Relaxed crystal structures

BiSI (Pnma), relaxed in r2SCAN:
{"group": "Pnma", "cell": {"a": 8.787, "b": 4.198, "c": 10.655}, "sites": [["Bi", "4c", 0.1186, 0.25, 0.1241], ["S", "4c", 0.8417, 0.25, 0.0416], ["I", "4c", 0.5152, 0.25, 0.8237]]}

BiSI (F-43m), relaxed in r2SCAN:
{"group": "F-43m", "cell": {"a": 12.235}, "sites": [["Bi", "16e", 0.1117, 0.1117, 0.1117], ["S", "16e", 0.8902, 0.8902, 0.8902], ["I", "16e", 0.381, 0.381, 0.381]]}

BiSI (I41md), relaxed in r2SCAN:
{"group": "I4_1md", "cell": {"a": 8.628, "c": 11.436}, "sites": [["Bi", "8b", 0, 0.2761, 0.625], ["S", "8b", 0, 0.2194, 0.3837], ["I", "8b", 0, 0.2393, 0.903]]}

BiSI (Pnma), relaxed in r2SCAN:
{"group": "Pnma", "cell": {"a": 10.736, "b": 4.217, "c": 9.517}, "sites": [["Bi", "4c", 0.1346, 0.25, 0.917], ["S", "4c", 0.0178, 0.25, 0.1575], ["I", "4c", 0.3257, 0.75, 0.0532]]}

BiSI (I4/m), relaxed in r2SCAN:
{"group": "I4/m", "cell": {"a": 16.17, "c": 4.238}, "sites": [["Bi", "8h", 0.317, 0.1747, 0], ["S", "8h", 0.2918, 0.3343, 0], ["I", "8h", 0.2948, 0.963, 0]]}

BiTeI (P3m1), relaxed in r2SCAN:
{"group": "P3m1", "cell": {"a": 4.397, "c": 7.27}, "sites": [["Bi", "1a", 0, 0, 0], ["Te", "1c", "2/3", "1/3", 0.7675], ["I", "1b", "1/3", "2/3", 0.2876]]}
